Relaxed structures from a DFT study of Sb on N's site at the I2 stacking fault on (0001) in InN (P63mc)

They can include metastable forms and reference structures, such as a clean host or a free molecule. Learned potentials proposed many of the starting structures, and made any amorphous part.

A guest at one site (In96N95Sb), relaxed in r2SCAN:
192
Lattice="10.6427 -6.1446 0 0 12.2892 0 -1.7738 -1.0241 22.9259" pbc="T T T"
N 5.33 -3.078 2.136
N 8.861 -3.067 2.127
N 7.104 -0.005 2.137
N 5.331 3.077 2.123
N 8.861 3.067 2.136
N 7.087 6.138 2.136
N 0.001 6.153 2.136
N 3.548 6.153 2.137
N 1.775 9.205 2.127
N 0.001 -0.001 2.16
N 3.549 -0.001 2.154
N 1.775 3.072 2.154
In 8.853 -5.112 2.807
In 3.549 -2.067 2.808
In 7.093 -2.048 2.839
In 1.776 1.024 2.848
In 5.338 1.033 2.807
In 8.87 1.023 2.838
In -0.014 4.105 2.808
In 3.564 4.104 2.807
In 7.097 4.096 2.839
In 1.774 7.165 2.839
In 5.322 7.168 2.838
In 0 10.221 2.807
N 8.836 -5.103 4.965
N 3.549 -2.086 4.965
N 7.092 -2.047 5.004
N 1.775 1.024 5.044
N 5.355 1.041 4.965
N 8.869 1.023 5.002
N -0.031 4.115 4.965
N 3.58 4.115 4.965
N 7.099 4.097 5.004
N 1.774 7.164 5.004
N 5.322 7.168 5.002
N -0.001 10.202 4.965
In -0.061 -0.036 5.591
In 3.61 -0.036 5.593
In 1.775 3.143 5.592
In 5.325 -3.078 5.699
In 8.867 -3.072 5.697
In 7.101 -0.001 5.699
In 5.325 3.073 5.698
In 8.867 3.067 5.699
In -0.002 6.148 5.699
In 3.551 6.148 5.699
In 7.09 6.144 5.699
In 1.774 9.213 5.697
N -0.077 -0.045 7.744
N 3.625 -0.045 7.745
N 1.774 3.161 7.745
N 5.322 -3.073 7.863
N 8.871 -3.074 7.867
N 7.096 0 7.863
N 5.32 3.071 7.868
N 8.869 3.071 7.863
N 0 6.145 7.863
N 3.549 6.145 7.863
N 7.095 6.144 7.863
N 1.774 9.219 7.867
In 1.774 1.023 8.048
In 8.871 -5.12 8.569
In 3.546 -2.048 8.57
In 7.092 -2.047 8.562
In 5.32 1.024 8.57
In 8.869 1.024 8.552
In 0 4.094 8.57
In 3.548 4.094 8.57
In 7.099 4.098 8.562
In 1.774 7.164 8.562
In 5.322 7.168 8.552
In 0.002 10.241 8.569
N 8.738 -5.11 10.747
N 3.603 -2.166 10.748
N 7.062 -2.029 10.738
Sb 1.775 1.025 10.688
N 5.453 1.035 10.748
N 8.87 1.023 10.719
N 7.129 4.115 10.738
N -0.074 4.203 10.748
N 3.623 4.205 10.748
N 1.774 7.13 10.738
N 5.321 7.169 10.719
N -0.056 10.122 10.748
In 7.008 -4.055 11.46
In 5.292 -1.007 11.453
In 8.79 -0.97 11.46
In 7.184 2.089 11.46
In 1.774 5.086 11.453
In 8.899 5.138 11.452
In 5.401 5.176 11.46
In -0.008 8.096 11.46
In 3.556 8.097 11.46
In 1.773 -1.426 11.605
In -0.348 2.248 11.605
In 3.897 2.25 11.605
N 7.071 -4.076 13.638
N 5.309 -1.017 13.629
N 8.84 -1.013 13.638
N 7.12 2.069 13.639
N 1.774 5.107 13.629
N 5.352 5.132 13.639
N 8.881 5.128 13.628
N 0.005 8.162 13.638
N 3.542 8.162 13.638
N 1.774 -1.109 13.748
N -0.073 2.09 13.748
N 3.621 2.091 13.749
In 5.292 -3.066 14.339
In 0.007 0.004 14.333
In 3.541 0.004 14.332
In 7.075 0.023 14.337
In 1.774 3.064 14.332
In 8.899 3.08 14.338
In -0.009 6.116 14.339
In 3.557 6.116 14.338
In 7.117 6.167 14.338
In 8.798 -3.031 14.416
In 5.393 3.114 14.416
In 1.774 9.135 14.416
N 5.312 -3.07 16.506
N 0.002 0.001 16.504
N 3.545 0.001 16.503
N 7.089 0.008 16.504
N 1.774 3.069 16.503
N 8.88 3.076 16.505
N -0.003 6.136 16.506
N 3.551 6.135 16.504
N 7.104 6.153 16.505
N 8.847 -3.06 16.562
N 5.344 3.085 16.563
N 1.774 9.192 16.562
In 7.078 -4.097 17.218
In 1.774 -1.027 17.189
In 5.316 -1.02 17.195
In 8.86 -1.009 17.215
In -0.002 2.049 17.189
In 3.55 2.049 17.188
In 7.115 2.049 17.215
In 1.774 5.113 17.195
In 5.332 5.137 17.215
In 8.875 5.124 17.199
In -0.008 8.178 17.218
In 3.556 8.177 17.215
N 7.092 -4.099 19.378
N 1.773 -1.024 19.358
N 5.321 -1.023 19.36
N 8.867 -1.02 19.374
N 0 2.047 19.358
N 3.547 2.048 19.357
N 7.104 2.048 19.374
N 1.775 5.119 19.36
N 5.326 5.128 19.374
N 8.871 5.121 19.365
N -0.003 8.19 19.378
N 3.55 8.189 19.374
In 8.872 -3.073 20.049
In 3.545 0 20.047
In 1.773 3.07 20.047
In 5.322 3.072 20.039
In 1.775 9.219 20.049
In 5.319 -3.068 20.055
In 0.003 0.001 20.051
In 7.092 0 20.057
In 8.871 3.077 20.064
In 0.003 6.14 20.055
In 3.546 6.141 20.057
In 7.1 6.143 20.064
N 5.32 -3.07 22.213
N 8.873 -3.072 22.216
N 0.001 0 22.218
N 3.547 -0.003 22.214
N 7.094 -0.001 22.216
N 1.772 3.072 22.214
N 5.323 3.072 22.202
N 8.868 3.075 22.227
N 0.002 6.141 22.213
N 3.547 6.143 22.216
N 7.098 6.141 22.227
N 1.777 9.218 22.216
In 7.093 -4.093 22.894
In -1.769 -1.022 22.916
In 1.774 -1.024 22.909
In 5.323 -1.026 22.902
In 8.869 -1.021 22.9
In 0.001 2.047 22.908
In 3.552 2.05 22.889
In 7.09 2.047 22.9
In 1.774 5.121 22.902
In 5.319 5.115 22.9
In 0.003 8.188 22.894
In 3.551 8.19 22.9

A guest at one site (In96N95Sb), relaxed in r2SCAN:
192
Lattice="10.6427 -6.1446 0 0 12.2892 0 -1.7738 -1.0241 22.9259" pbc="T T T"
In 5.321 -3.072 -0.001
In -0.001 0 0.005
In -0.001 6.144 -0.001
N 5.323 3.073 2.147
N 8.866 3.073 2.142
N 7.095 6.141 2.142
N 5.321 -3.071 2.156
N 8.87 -3.073 2.154
N -0.003 -0.002 2.166
N 3.55 -0.001 2.152
N 7.096 -0.001 2.151
N 1.774 3.074 2.152
N 0.001 6.144 2.156
N 3.547 6.146 2.151
N 1.774 9.218 2.154
In 8.861 -5.12 2.838
In 3.547 -2.05 2.841
In 7.096 -2.051 2.838
In 1.775 1.024 2.836
In 5.323 1.025 2.836
In 8.871 1.028 2.833
In -0.002 4.097 2.841
In 3.549 4.098 2.836
In 7.098 4.098 2.836
In 1.772 7.171 2.838
In 5.326 7.169 2.833
In -0.003 10.233 2.838
N 8.856 -5.117 4.998
N 3.548 -2.056 5.003
N 7.099 -2.06 4.998
N 1.768 1.021 5.002
N 5.329 1.021 5.002
N 8.881 1.029 4.995
N -0.007 4.1 5.003
N 3.549 4.104 5.002
N 7.103 4.101 4.999
N 1.766 7.177 4.998
N 5.332 7.176 4.995
N -0.003 10.227 4.998
In 5.324 -3.07 5.701
In 8.871 -3.076 5.703
In -0.02 -0.012 5.659
In 3.549 -0.007 5.673
In 7.116 -0.011 5.661
In 1.768 3.076 5.673
In 5.329 3.076 5.673
In 8.867 3.069 5.703
In 0.004 6.145 5.701
In 7.091 6.144 5.703
In 3.549 6.168 5.661
In 1.772 9.22 5.703
N -0.046 -0.027 7.813
N 3.549 -0.003 7.838
N 7.144 -0.027 7.815
N 1.773 3.074 7.838
N 5.325 3.074 7.837
N 3.549 6.199 7.815
N 5.326 -3.06 7.868
N 8.879 -3.081 7.869
N 8.86 3.064 7.869
N 0.013 6.141 7.868
N 7.084 6.141 7.869
N 1.772 9.229 7.869
In 1.725 0.995 8.447
In 5.372 0.996 8.448
In 3.549 4.154 8.448
In 8.861 -5.129 8.562
In 7.108 -2.051 8.562
In 3.549 -2.041 8.568
In 8.879 1.016 8.563
In 0.008 4.093 8.568
In 7.09 4.093 8.569
In 1.778 7.18 8.562
In 5.319 7.181 8.563
In -0.011 10.238 8.562
N 1.703 0.983 10.606
N 5.394 0.983 10.607
N 3.549 4.179 10.607
N 8.869 -5.127 10.733
N 3.549 -2.044 10.745
N 7.102 -2.046 10.733
N 8.871 1.018 10.734
N 0.005 4.094 10.745
N 7.092 4.094 10.746
N 1.78 7.173 10.733
N 5.317 7.173 10.734
N -0.005 10.243 10.733
In 3.548 2.048 10.95
In 7.096 -4.096 11.422
In 1.773 -1.021 11.441
In 5.324 -1.021 11.441
In 8.87 -1.025 11.45
In 0.002 2.045 11.441
In 7.094 2.045 11.442
In 1.778 5.121 11.441
In 5.319 5.121 11.442
In 8.869 5.12 11.45
In 0.001 8.193 11.422
In 3.548 8.194 11.45
N 7.095 -4.096 13.587
N 1.712 -1.14 13.619
N 5.384 -1.139 13.62
N 8.84 -1.007 13.628
Sb 3.549 2.049 13.571
N -0.132 2.052 13.619
N 7.228 2.052 13.62
N 8.899 5.138 13.628
N 1.705 5.232 13.62
N 5.391 5.233 13.62
N 0.001 8.192 13.587
N 3.548 8.159 13.628
In 5.337 -3.164 14.334
In 8.782 -3.04 14.335
In 0.03 0.017 14.34
In 7.066 0.017 14.34
In 8.957 3.105 14.334
In 3.548 6.111 14.34
In -0.071 6.204 14.334
In 7.167 6.205 14.334
In 1.758 9.125 14.335
In 3.547 -0.411 14.467
In 1.417 3.277 14.467
In 5.679 3.279 14.467
N 5.324 -3.086 16.506
N 8.855 -3.068 16.507
N 0.003 0.002 16.511
N 7.092 0.002 16.512
N 8.883 3.077 16.506
N 3.547 6.141 16.512
N -0.011 6.154 16.506
N 7.106 6.154 16.506
N 1.77 9.203 16.507
N 3.547 -0.077 16.602
N 1.707 3.11 16.602
N 5.387 3.111 16.603
In 3.547 2.048 17.108
In 7.095 -4.096 17.221
In 1.742 -1.05 17.248
In 5.352 -1.05 17.246
In 8.868 -1.024 17.204
In -0.039 2.034 17.248
In 7.134 2.034 17.246
In 8.87 5.121 17.204
In 1.766 5.161 17.246
In 5.329 5.161 17.246
In 0 8.193 17.221
In 3.547 8.192 17.204
N 3.546 2.048 19.305
N 7.095 -4.096 19.382
N 1.76 -1.031 19.403
N 5.333 -1.032 19.401
N 8.871 -1.025 19.37
N -0.014 2.04 19.403
N 7.109 2.041 19.401
N 1.773 5.135 19.401
N 5.321 5.136 19.401
N 8.867 5.12 19.37
N 0 8.193 19.382
N 3.547 8.195 19.37
In 3.547 0.011 20.036
In 1.782 3.067 20.036
In 5.311 3.067 20.032
In 5.319 -3.079 20.077
In 8.863 -3.067 20.077
In -0.01 -0.005 20.086
In 7.103 -0.005 20.082
In 8.874 3.079 20.077
In -0.008 6.146 20.077
In 7.103 6.146 20.077
In 3.546 6.155 20.082
In 1.775 9.21 20.077
N 5.32 -3.075 22.236
N 8.867 -3.07 22.236
N -0.003 -0.002 22.245
N 3.547 0.003 22.208
N 7.096 -0.002 22.24
N 1.776 3.071 22.208
N 5.316 3.07 22.203
N 8.87 3.076 22.236
N -0.003 6.145 22.236
N 3.546 6.147 22.24
N 7.099 6.144 22.236
N 1.774 9.215 22.236
In 7.095 -4.097 22.921
In 1.779 -1.022 22.912
In 5.316 -1.022 22.911
In 3.547 2.048 22.907
In 0.004 2.052 22.912
In 7.089 2.052 22.905
In 1.772 5.115 22.911
In 5.321 5.114 22.905
In 0 8.193 22.921

A guest at one site (In96N95Sb), relaxed in r2SCAN:
192
Lattice="10.6427 -6.1446 0 0 12.2892 0 -1.7738 -1.0241 22.9259" pbc="T T T"
N 5.32 -3.07 2.145
N 8.867 -3.032 2.101
N 3.584 -0.017 2.101
N 7.096 0 2.141
N 1.778 3.112 2.101
N 5.325 3.074 2.145
N 8.837 3.051 2.101
N 0.001 6.142 2.145
N 3.548 6.145 2.141
N 7.061 6.128 2.102
N 1.807 9.195 2.101
N 0.001 0 2.163
In 8.812 -5.086 2.717
In 1.833 1.058 2.717
In 0.001 10.174 2.717
In 3.544 -2.045 2.842
In 7.09 -2.043 2.837
In 5.329 1.027 2.837
In 8.868 1.017 2.836
In 0.001 4.092 2.842
In 3.554 4.101 2.837
In 7.1 4.099 2.842
In 1.776 7.162 2.837
In 5.315 7.172 2.836
N 8.798 -5.079 4.864
N 1.846 1.066 4.864
N 0.001 10.159 4.864
N 3.525 -2.034 5.016
N 7.085 -2.047 5.001
N 5.328 1.034 5.001
N 8.875 1.015 5.001
N 0.001 4.07 5.016
N 3.559 4.097 5.001
N 7.12 4.111 5.017
N 1.769 7.16 5.002
N 5.316 7.178 5.001
In 0.001 0.001 5.192
In 5.306 -3.062 5.696
In 8.854 -3.088 5.703
In 3.542 0.023 5.703
In 7.096 0.001 5.687
In 1.791 3.057 5.703
In 5.339 3.082 5.697
In 8.892 3.067 5.703
In 0.001 6.126 5.696
In 3.548 6.145 5.687
In 7.102 6.168 5.703
In 1.752 9.212 5.703
Sb 0.002 0.001 7.833
N 7.096 0 7.849
N 3.548 6.146 7.849
N 5.279 -3.047 7.866
N 8.786 -2.974 7.875
N 3.677 0.024 7.876
N 8.826 2.949 7.876
N 5.365 3.098 7.866
N 1.86 3.172 7.876
N 0.001 6.095 7.866
N 6.967 6.169 7.875
N 1.817 9.096 7.876
In 3.505 -2.023 8.562
In 7.012 -1.995 8.582
In 8.865 0.924 8.582
In 5.411 1.071 8.582
In 0.001 4.047 8.562
In 7.139 4.122 8.562
In 3.633 4.151 8.582
In 1.778 7.07 8.582
In 5.233 7.216 8.582
In 8.522 -4.92 8.75
In 2.123 1.226 8.751
In 0 9.84 8.751
N 3.529 -2.037 10.741
N 0 4.075 10.741
N 7.114 4.107 10.741
N 7.064 -2.038 10.761
N 5.347 1.047 10.761
N 8.876 0.991 10.761
N 3.58 4.107 10.761
N 1.767 7.137 10.761
N 5.297 7.191 10.761
N 8.795 -5.078 10.887
N 1.85 1.068 10.888
N 0 10.155 10.887
In 7.02 -4.053 11.549
In 8.863 -1.058 11.458
In 1.768 -1.021 11.472
In 5.296 -1.003 11.456
In 0 2.042 11.472
In 3.624 2.092 11.549
In 7.127 2.06 11.457
In 1.78 5.088 11.456
In 5.348 5.142 11.457
In 8.875 5.124 11.473
In 0 8.106 11.549
In 3.516 8.204 11.458
N 1.773 -1.025 13.647
N 5.312 -1.016 13.629
N 8.866 -1.038 13.631
N -0.001 2.047 13.647
N 7.108 2.053 13.631
N 1.776 5.108 13.629
N 5.332 5.128 13.631
N 8.869 5.12 13.649
N 3.535 8.197 13.631
N 7.068 -4.082 13.699
N 3.576 2.064 13.7
N -0.001 8.161 13.699
In 8.868 -3.079 14.346
In -0.001 -0.001 14.343
In 3.543 0.002 14.343
In 7.095 0 14.321
In 1.774 3.067 14.343
In 8.874 3.074 14.347
In 3.548 6.143 14.321
In 7.099 6.147 14.347
In 1.768 9.218 14.346
In 5.292 -3.055 14.354
In 5.353 3.09 14.357
In 0 6.11 14.354
N 5.313 -3.067 16.512
N 8.869 -3.076 16.509
N -0.001 -0.001 16.507
N 3.546 -0.001 16.504
N 7.094 0.001 16.488
N 1.772 3.071 16.504
N 5.333 3.079 16.517
N 8.87 3.073 16.51
N 0 6.134 16.512
N 3.548 6.143 16.488
N 7.097 6.144 16.51
N 1.771 9.218 16.509
In 7.09 -4.095 17.188
In 1.773 -1.023 17.195
In 5.322 -1.018 17.19
In 8.863 -1.026 17.188
In 0.001 2.046 17.195
In 3.551 2.05 17.179
In 7.102 2.044 17.197
In 1.779 5.117 17.19
In 5.321 5.128 17.197
In 8.869 5.12 17.199
In -0.001 8.187 17.188
In 3.543 8.188 17.188
N 8.867 -1.023 19.347
N 3.548 2.048 19.341
N 3.548 8.19 19.347
N 7.091 -4.097 19.354
N 1.774 -1.022 19.359
N 5.322 -1.022 19.35
N 0.003 2.047 19.359
N 7.099 2.044 19.36
N 1.776 5.12 19.35
N 5.32 5.125 19.36
N 8.869 5.12 19.364
N -0.002 8.189 19.354
In 5.315 -3.07 20.036
In 8.868 -3.069 20.029
In 0.001 0 20.05
In 3.552 0.005 20.038
In 7.096 -0.006 20.044
In 1.781 3.073 20.038
In 5.318 3.07 20.028
In 8.871 3.071 20.048
In -0.001 6.138 20.036
In 3.543 6.148 20.044
In 7.095 6.146 20.048
In 1.776 9.214 20.029
N 5.311 -3.067 22.198
N 8.869 -3.062 22.188
N 0.003 0.002 22.219
N 3.558 0.007 22.199
N 7.096 -0.012 22.203
N 1.785 3.077 22.199
N 5.313 3.067 22.187
N 8.87 3.069 22.218
N -0.001 6.132 22.198
N 7.092 6.147 22.218
N 3.538 6.151 22.204
N 1.782 9.212 22.188
In 3.548 -4.096 22.905
In 7.094 -4.076 22.87
In 1.792 -1.033 22.87
In 5.321 -1.024 22.903
In 3.548 2.049 22.905
In 7.079 2.038 22.87
In 0.002 2.068 22.87
In -1.773 5.12 22.905
In 1.773 5.12 22.903
In 5.305 5.111 22.87
In 8.869 5.121 22.9
In 0.017 8.181 22.87

A guest at one site (In96N95Sb), relaxed in r2SCAN:
192
Lattice="10.6427 -6.1446 0 0 12.2892 0 -1.7738 -1.0241 22.9259" pbc="T T T"
In 5.332 -3.075 0.014
In 8.86 -3.067 0.022
In 7.103 -0.007 0.011
In 5.331 3.077 0.022
In 8.86 3.069 0.014
In 7.089 6.137 0.014
In 0.003 6.154 0.014
In 3.546 6.153 0.011
In 1.775 9.205 0.022
N 0.004 0.001 2.144
N 3.547 0 2.143
N 1.775 3.07 2.143
N 5.328 -3.075 2.173
N 8.868 -3.07 2.18
N 7.099 -0.004 2.169
N 5.324 3.072 2.179
N 8.865 3.071 2.174
N 0.003 6.149 2.173
N 3.547 6.148 2.169
N 7.093 6.14 2.174
N 1.776 9.213 2.18
In 8.873 -5.125 2.844
In 3.552 -2.044 2.847
In 1.776 1.024 2.838
In 5.32 1.018 2.844
In 0.007 4.096 2.846
In 3.543 4.096 2.844
In 0 10.245 2.844
In 7.097 -2.047 2.865
In 8.868 1.022 2.86
In 7.094 4.094 2.867
In 1.777 7.167 2.865
In 5.32 7.167 2.86
N 8.869 -5.121 5.008
N 3.555 -2.05 5.011
N 7.097 -2.044 5.022
N 1.778 1.025 5.003
N 5.325 1.018 5.007
N 8.865 1.021 5.019
N 0.003 4.101 5.011
N 3.546 4.1 5.007
N 7.091 4.092 5.026
N 1.78 7.166 5.022
N 5.319 7.164 5.019
N 0.001 10.239 5.008
In 5.329 -3.077 5.701
In 8.872 -3.071 5.693
In 0.003 0 5.688
In 3.552 -0.001 5.693
In 7.094 0.001 5.718
In 1.776 3.074 5.693
In 5.311 3.064 5.695
In 8.87 3.069 5.698
In 3.549 6.141 5.718
In 7.095 6.145 5.698
In 0.001 6.151 5.701
In 1.778 9.216 5.693
N 0.002 0 7.849
N 5.346 -3.086 7.86
N 8.874 -3.066 7.854
N 3.553 -0.006 7.854
N 7.096 0 7.883
N 1.772 3.079 7.854
N 5.298 3.057 7.856
N 8.863 3.071 7.858
N 3.549 6.143 7.883
N 7.092 6.139 7.858
N 0.001 6.171 7.86
N 1.783 9.216 7.855
In 8.866 -5.118 8.527
In 3.571 -2.061 8.524
In 1.78 1.026 8.527
In 0.002 4.121 8.524
In 7.073 4.082 8.521
In 0.002 10.236 8.527
In 7.105 -2.052 8.571
In 5.315 1.018 8.573
In 8.868 1.032 8.574
In 3.541 4.092 8.573
In 1.777 7.177 8.571
In 5.329 7.163 8.574
N 8.868 -5.119 10.696
N 3.597 -2.076 10.682
N 7.112 -2.055 10.744
N 1.777 1.025 10.695
N 5.308 1.014 10.745
N 8.868 1.041 10.746
N 3.533 4.089 10.745
N 7.046 4.067 10.68
N 0.001 4.153 10.682
N 1.776 7.186 10.744
N 5.336 7.159 10.746
N 0.001 10.239 10.696
In 1.823 -1.052 11.313
In 0.001 2.104 11.313
In 8.82 5.092 11.312
In 5.333 -1.036 11.441
In 8.875 -1.01 11.441
In 7.08 2.045 11.441
In 1.769 5.136 11.441
In 5.312 5.108 11.441
In 3.563 8.19 11.441
In 7.11 -4.105 11.451
In 3.534 2.04 11.451
In 0.001 8.209 11.451
N 1.841 -1.063 13.466
N 0 2.126 13.465
N 8.801 5.081 13.464
N 7.119 -4.11 13.63
N 5.326 -1.039 13.612
N 8.88 -1.013 13.612
N 3.524 2.035 13.631
N 7.08 2.052 13.612
N 1.763 5.132 13.612
N 5.317 5.106 13.612
N 0 8.221 13.63
N 3.563 8.197 13.612
In -0.001 0 13.825
In 5.341 -3.084 14.324
In 8.891 -3.067 14.314
In 3.542 -0.022 14.314
In 7.095 0 14.296
In 1.752 3.078 14.315
In 5.301 3.061 14.324
In 8.853 3.089 14.314
In 3.547 6.145 14.296
In 7.101 6.123 14.314
In 0 6.168 14.324
In 1.79 9.233 14.314
Sb -0.001 0 16.448
N 5.361 -3.095 16.496
N 8.821 -2.952 16.487
N 3.677 -0.018 16.487
N 7.095 0 16.456
N 5.281 3.05 16.496
N 8.788 2.97 16.487
N 1.823 3.194 16.487
N 3.547 6.145 16.456
N 6.966 6.126 16.487
N 0 6.191 16.496
N 1.854 9.115 16.487
In 7.138 -4.121 17.19
In 5.411 -1.062 17.196
In 8.857 -0.928 17.196
In 3.505 2.024 17.19
In 7.018 1.99 17.196
In 5.232 5.083 17.196
In 1.786 5.217 17.196
In 3.624 8.135 17.196
In 0 8.242 17.19
In 2.128 -1.228 17.351
In 0.001 2.457 17.351
In 8.515 4.916 17.352
N 7.102 -4.1 19.366
N 5.336 -1.029 19.369
N 8.867 -1.01 19.368
N 3.542 2.045 19.365
N 7.084 2.039 19.369
N 1.776 5.135 19.369
N 5.308 5.115 19.369
N 0 8.2 19.366
N 3.559 8.184 19.368
N 1.839 -1.062 19.481
N 0 2.124 19.481
N 8.803 5.082 19.482
In 0 0 19.986
In 5.325 -3.075 20.063
In 8.834 -3.044 20.112
In 3.59 0.016 20.112
In 7.096 0 20.081
In 8.862 3.027 20.113
In 1.809 3.1 20.112
In 5.318 3.07 20.064
In 0 6.149 20.063
In 3.548 6.145 20.082
In 7.053 6.161 20.113
In 1.781 9.172 20.112
N 5.321 -3.073 22.23
N 0.001 0 22.178
N 7.096 0 22.242
N 5.323 3.072 22.231
N 0 6.143 22.23
N 3.549 6.144 22.242
N 8.855 -3.063 22.266
N 3.563 0.008 22.265
N 1.789 3.08 22.265
N 8.869 3.055 22.267
N 7.081 6.152 22.267
N 1.775 9.199 22.266
In -1.766 -1.02 22.898
In 1.768 -1.021 22.898
In 0.001 2.04 22.898

A guest at one site (In96N95Sb), relaxed in r2SCAN:
192
Lattice="10.6427 -6.1446 0 0 12.2892 0 -1.7738 -1.0241 22.9259" pbc="T T T"
Sb 0 0.001 2.069
N 7.095 0.001 2.121
N 8.819 2.954 2.15
N 3.547 6.146 2.121
N 6.966 6.163 2.15
N 5.283 -3.049 2.153
N 8.79 -2.97 2.15
N 3.676 0.018 2.151
N 5.359 3.096 2.154
N 1.852 3.176 2.151
N -0.001 6.102 2.153
N 1.822 9.1 2.15
In 3.507 -2.024 2.851
In 7.019 -1.991 2.857
In 8.857 0.931 2.857
In 5.408 1.063 2.857
In -0.001 4.052 2.851
In 7.134 4.12 2.851
In 3.623 4.155 2.857
In 1.784 7.076 2.857
In 5.234 7.207 2.857
In 8.525 -4.922 3.007
In 2.117 1.224 3.008
In -0.002 9.846 3.007
N 3.542 -2.045 5.027
N 7.083 -2.039 5.03
N 5.335 1.031 5.03
N 8.867 1.011 5.03
N -0.001 4.091 5.027
N 3.559 4.106 5.03
N 7.1 4.1 5.026
N 1.775 7.155 5.03
N 5.308 7.175 5.03
N 8.805 -5.084 5.137
N 1.836 1.061 5.138
N -0.001 10.169 5.138
In -0.001 0.001 5.647
In 5.318 -3.07 5.726
In 7.095 0 5.741
In 5.325 3.075 5.727
In -0.001 6.142 5.726
In 3.547 6.146 5.741
In 8.862 -3.029 5.771
In 3.589 -0.015 5.77
In 8.834 3.046 5.772
In 1.78 3.117 5.77
In 7.054 6.129 5.772
In 1.807 9.191 5.771
N -0.001 0.001 7.839
N 5.322 -3.073 7.893
N 8.869 -3.056 7.924
N 3.562 -0.007 7.924
N 7.095 0 7.902
N 1.774 3.09 7.924
N 5.321 3.073 7.894
N 8.854 3.066 7.926
N -0.001 6.147 7.893
N 3.547 6.147 7.902
N 7.081 6.136 7.926
N 1.787 9.211 7.924
In 8.876 -5.124 8.564
In 3.556 -2.052 8.61
In 7.088 -2.046 8.601
In 1.766 1.021 8.559
In 5.328 1.03 8.601
In 8.869 1.018 8.601
In 0 4.107 8.61
In 3.555 4.101 8.601
In 7.086 4.092 8.615
In 1.771 7.163 8.601
In 5.315 7.174 8.601
In -0.001 10.25 8.564
N 8.872 -5.122 10.742
N 1.77 1.023 10.736
N -0.001 10.246 10.742
N 3.549 -2.047 10.773
N 7.092 -2.048 10.766
N 5.326 1.028 10.766
N 8.869 1.023 10.766
N 0 4.099 10.773
N 3.552 4.1 10.766
N 7.093 4.096 10.78
N 1.771 7.168 10.766
N 5.32 7.171 10.766
In 1.769 -1.019 11.449
In 0.001 2.044 11.449
In 3.541 2.046 11.444
In 7.1 -4.1 11.453
In 5.321 -1.021 11.462
In 8.867 -1.024 11.459
In 7.098 2.048 11.469
In 1.775 5.121 11.462
In 5.321 5.125 11.469
In 8.872 5.124 11.455
In -0.002 8.201 11.453
In 3.546 8.193 11.459
N 7.095 -4.098 13.624
N 1.773 -1.019 13.621
N 5.322 -1.022 13.626
N 8.868 -1.021 13.622
N 0.003 2.047 13.621
N 3.543 2.047 13.61
N 7.097 2.047 13.636
N 1.774 5.122 13.626
N 5.32 5.125 13.636
N 8.87 5.123 13.627
N -0.003 8.196 13.624
N 3.549 8.193 13.622
In 5.318 -3.07 14.315
In 8.871 -3.068 14.306
In 0 0.002 14.323
In 3.55 0.004 14.314
In 7.095 -0.005 14.321
In 1.777 3.075 14.314
In 5.314 3.07 14.307
In 8.869 3.076 14.326
In -0.001 6.143 14.315
In 3.542 6.15 14.321
In 7.097 6.145 14.326
In 1.777 9.219 14.306
N 5.311 -3.065 16.475
N 8.869 -3.06 16.463
N 0.003 0.004 16.494
N 3.557 0.008 16.474
N 7.095 -0.011 16.48
N 1.784 3.079 16.474
N 5.31 3.068 16.464
N 8.869 3.071 16.496
N -0.001 6.135 16.475
N 7.093 6.148 16.496
N 3.537 6.153 16.48
N 1.783 9.214 16.463
In 7.095 -4.073 17.146
In 1.792 -1.032 17.145
In 7.077 2.039 17.145
In 0.001 2.071 17.145
In 5.303 5.112 17.145
In 0.018 8.183 17.146
In 5.32 -1.023 17.181
In 8.87 -1.022 17.181
In 3.546 2.049 17.182
In 1.773 5.122 17.181
In 8.87 5.123 17.179
In 3.548 8.195 17.181
N 7.092 -4.052 19.302
N 1.812 -1.041 19.301
N 5.321 -1.023 19.344
N 8.869 -1.024 19.346
N 7.06 2.026 19.301
N 0.003 2.092 19.301
N 3.548 2.05 19.346
N 1.773 5.122 19.344
N 5.283 5.103 19.301
N 0.035 8.171 19.302
N 3.546 8.196 19.346
N 8.869 5.122 19.371
In 0.063 0.038 19.913
In 8.869 3.001 19.913
In 7.032 6.183 19.913
In 5.315 -3.066 20.041
In 8.869 -3.073 20.044
In 3.554 0.005 20.041
In 7.094 -0.006 20.04
In 1.78 3.078 20.041
In 5.323 3.075 20.043
In 0.001 6.139 20.041
In 3.54 6.149 20.04
In 1.771 9.22 20.044
N 0.075 0.045 22.059
N 8.868 2.987 22.059
N 7.019 6.189 22.059
N 5.31 -3.072 22.205
N 8.869 -3.095 22.217
N 3.552 0.011 22.206
N 7.101 -0.008 22.205
N 1.784 3.073 22.206
N 5.341 3.085 22.217
N -0.007 6.137 22.205
N 3.542 6.156 22.205
N 1.753 9.23 22.217
In 8.869 5.122 22.359
In 3.532 -4.086 22.906
In 7.081 -4.111 22.904
In 1.766 -1.003 22.904
In 5.321 -1.023 22.887
In 8.868 -1.041 22.906
In 0.013 2.033 22.904
In 7.115 2.046 22.903
In 3.563 2.058 22.907
In 1.773 5.122 22.887
In 5.328 5.141 22.903
In -0.021 8.191 22.904
